Relaxed structures from a DFT study of 4H-SiC (P63mc) with Sb on 1.56% of the Si sites (7.6×10²⁰ cm⁻³); periodic array of neutral dopants, site beside 4 C (hexagonal), at the undoped r2SCAN lattice

They can include metastable forms, forms that only their symmetry keeps from distorting, and reference structures, such as a clean host or a free molecule. Many lattices were held, and may come from another functional.

A doped cell (64 C, 1 Sb and 63 Si atoms), relaxed in r2SCAN on the undoped crystal's lattice:
128
Lattice="0 0 10.0772 12.3113 0 0 -6.1556 10.6619 0" pbc="T T T"
Sb 0 0 0.009
Si -1.564 2.716 0.004
Si 1.564 2.716 0.004
Si 4.623 2.669 0.002
Si 7.688 2.669 0.002
Si -3.077 5.332 0.001
Si 0 5.337 -0.001
Si 3.077 5.332 0.001
Si 6.156 5.324 0.002
Si -4.585 7.95 0.004
Si 4.585 7.95 0.004
Si -1.534 7.993 -0.001
Si 1.534 7.993 -0.001
Si -3.022 10.658 0.004
Si 0 10.661 0.001
Si 3.022 10.658 0.004
C 3.077 0 1.891
C 6.156 0 1.887
C 9.234 0 1.891
C -1.539 2.665 1.891
C 1.539 2.665 1.891
C 4.617 2.666 1.888
C 7.694 2.666 1.888
C -3.078 5.331 1.887
C 0 5.332 1.886
C 3.078 5.331 1.887
C 6.156 5.331 1.888
C -4.617 7.997 1.891
C -1.538 7.996 1.886
C 1.538 7.996 1.886
C 4.617 7.997 1.891
C 0 0 2.072
Si 3.083 1.78 2.523
Si 6.156 1.777 2.519
Si 9.229 1.78 2.523
Si -1.54 4.45 2.52
Si 1.54 4.45 2.52
Si 4.617 4.442 2.519
Si 7.695 4.442 2.519
Si -3.072 7.104 2.52
Si 0 7.108 2.519
Si 3.072 7.104 2.52
Si 6.156 7.103 2.523
Si -1.532 9.771 2.52
Si 1.532 9.771 2.52
Si 0 1.814 2.569
Si -4.585 9.755 2.569
Si 4.585 9.755 2.569
C 0 1.788 4.444
C 3.078 1.777 4.415
C 6.156 1.777 4.413
C 9.234 1.777 4.415
C -1.539 4.446 4.41
C 1.539 4.446 4.41
C 4.617 4.443 4.413
C 7.695 4.443 4.413
C -3.074 7.106 4.41
C 0 7.108 4.412
C 3.074 7.106 4.41
C 6.156 7.108 4.415
C -4.607 9.768 4.444
C -1.535 9.771 4.41
C 1.535 9.771 4.41
C 4.607 9.768 4.444
Si 3.091 -0.001 5.04
Si 6.156 0 5.035
Si 9.22 -0.001 5.04
Si -1.545 2.678 5.04
Si 1.545 2.678 5.04
Si 4.619 2.667 5.038
Si 7.693 2.667 5.038
Si -3.078 5.331 5.035
Si 0 5.333 5.037
Si 3.078 5.331 5.035
Si 6.156 5.329 5.038
Si -4.609 7.985 5.04
Si -1.537 7.995 5.037
Si 1.537 7.995 5.037
Si 4.609 7.985 5.04
Si 0 0 5.051
C -1.544 2.679 6.92
C 1.544 2.679 6.92
C 4.618 2.666 6.927
C 7.694 2.666 6.927
C -3.077 5.332 6.923
C 0 5.332 6.925
C 3.077 5.332 6.923
C 6.156 5.33 6.927
C -4.608 7.985 6.92
C -1.538 7.996 6.925
C 1.538 7.996 6.925
C 4.608 7.985 6.92
C -3.064 10.66 6.92
C 0 10.661 6.923
C 3.064 10.66 6.92
C 0 0 6.958
Si 1.572 0.907 7.514
Si 10.74 0.907 7.514
Si 6.156 8.847 7.514
Si 4.625 0.891 7.556
Si 7.686 0.891 7.556
Si 0 3.558 7.551
Si 3.084 3.56 7.556
Si 6.156 3.554 7.557
Si 9.227 3.56 7.556
Si -1.539 6.22 7.555
Si 1.539 6.22 7.555
Si 4.614 6.211 7.556
Si 7.697 6.211 7.556
Si -3.074 8.883 7.551
Si 0 8.885 7.555
Si 3.074 8.883 7.551
C 1.681 0.97 9.399
C 10.63 0.97 9.399
C 0 3.552 9.449
C -1.539 6.219 9.45
C 1.539 6.219 9.45
C 6.156 8.721 9.399
C -3.079 8.886 9.449
C 0 8.886 9.45
C 3.079 8.886 9.449
C 4.637 0.892 9.45
C 7.674 0.892 9.45
C 3.091 3.57 9.45
C 6.156 3.554 9.451
C 9.22 3.57 9.45
C 4.61 6.2 9.45
C 7.701 6.2 9.45

A doped cell (64 C, 1 Sb and 63 Si atoms), relaxed in r2SCAN on the undoped crystal's lattice:
128
Lattice="0 0 10.0772 12.3113 0 0 -6.1556 10.6619 0" pbc="T T T"
Si -1.539 2.672 0.001
Si -3.077 5.331 0
Si -0.001 5.331 0
Si -4.611 7.993 0.001
Si -1.539 7.995 0
Si 1.533 7.993 0.001
C 0.144 0.083 1.83
C 9.09 0.083 1.83
C 4.617 7.83 1.83
C 3.099 0.005 1.885
C 6.135 0.005 1.885
C -1.539 2.665 1.892
C 1.553 2.681 1.885
C 4.617 2.665 1.884
C 7.68 2.681 1.885
C -3.078 5.331 1.889
C 0 5.331 1.889
C 3.071 5.31 1.885
C 6.162 5.31 1.885
C -4.617 7.997 1.892
C -1.539 7.997 1.889
C 1.54 7.997 1.892
Si 0.028 1.826 2.521
Si 3.085 1.781 2.518
Si 6.149 1.781 2.518
Si 9.206 1.826 2.521
Si -1.539 4.448 2.521
Si 1.538 4.443 2.519
Si 4.617 4.434 2.518
Si 7.696 4.443 2.519
Si -3.073 7.105 2.521
Si -0.005 7.105 2.521
Si 3.05 7.059 2.521
Si 6.184 7.059 2.521
Si -4.561 9.773 2.521
Si -1.539 9.772 2.519
Si 1.483 9.773 2.521
Sb 4.617 9.773 2.519
C 0.001 1.776 4.414
C 3.079 1.777 4.411
C 6.155 1.777 4.411
C 9.232 1.776 4.414
C -1.539 4.443 4.414
C 1.537 4.443 4.411
C 4.617 4.442 4.411
C 7.696 4.443 4.411
C -3.078 7.108 4.414
C 0 7.108 4.414
C 3.079 7.107 4.414
C 6.155 7.107 4.414
C -4.617 9.775 4.414
C -1.539 9.772 4.411
C 1.539 9.775 4.414
C 4.617 9.773 4.589
Si 3.084 0.003 5.039
Si 6.149 0.003 5.039
Si -1.539 2.67 5.041
Si 1.544 2.67 5.039
Si 4.617 2.665 5.037
Si 7.689 2.67 5.039
Si -3.077 5.331 5.04
Si -0.001 5.331 5.04
Si 3.077 5.324 5.039
Si 6.157 5.324 5.039
Si -4.613 7.994 5.041
Si -1.539 7.996 5.04
Si 1.535 7.994 5.041
Si 0.033 0.019 5.087
Si 9.2 0.019 5.087
Si 4.617 7.958 5.087
C 3.081 -0.001 6.924
C 6.153 -0.001 6.924
C -1.539 2.666 6.928
C 1.54 2.668 6.924
C 4.617 2.665 6.924
C 7.694 2.668 6.924
C -3.078 5.331 6.927
C 0 5.331 6.927
C 3.076 5.329 6.924
C 6.158 5.329 6.924
C -4.616 7.996 6.928
C -1.539 7.996 6.927
C 1.539 7.996 6.928
C 0.011 0.006 6.955
C 9.222 0.006 6.955
C 4.617 7.984 6.955
Si 1.556 0.898 7.558
Si 4.617 0.89 7.555
Si 7.677 0.898 7.558
Si 10.772 0.896 7.564
Si 0.001 3.556 7.558
Si 3.079 3.553 7.555
Si 6.155 3.553 7.555
Si 9.232 3.556 7.558
Si -1.539 6.219 7.559
Si 1.538 6.217 7.558
Si 4.617 6.199 7.558
Si 7.695 6.217 7.558
Si -3.076 8.885 7.558
Si -0.002 8.885 7.558
Si 3.071 8.881 7.564
Si 6.162 8.881 7.564
C 1.559 0.9 9.44
C 4.617 0.89 9.447
C 7.675 0.9 9.44
C 3.079 3.553 9.447
C 6.154 3.553 9.447
C 4.617 6.196 9.44
C 10.772 0.891 9.459
C 0.001 3.554 9.453
C 9.233 3.554 9.453
C -1.539 6.219 9.453
C 1.54 6.219 9.453
C 7.694 6.219 9.453
C -3.078 8.886 9.453
C 0 8.886 9.453
C 3.076 8.884 9.459
C 6.158 8.884 9.459
Si 0.028 0.016 10.028
Si 9.205 0.016 10.028
Si 4.617 7.964 10.028
Si 3.087 0.001 10.074
Si 6.147 0.001 10.074
Si 1.544 2.673 10.074
Si 4.617 2.665 10.074
Si 7.689 2.673 10.074
Si 3.074 5.323 10.074
Si 6.159 5.323 10.074
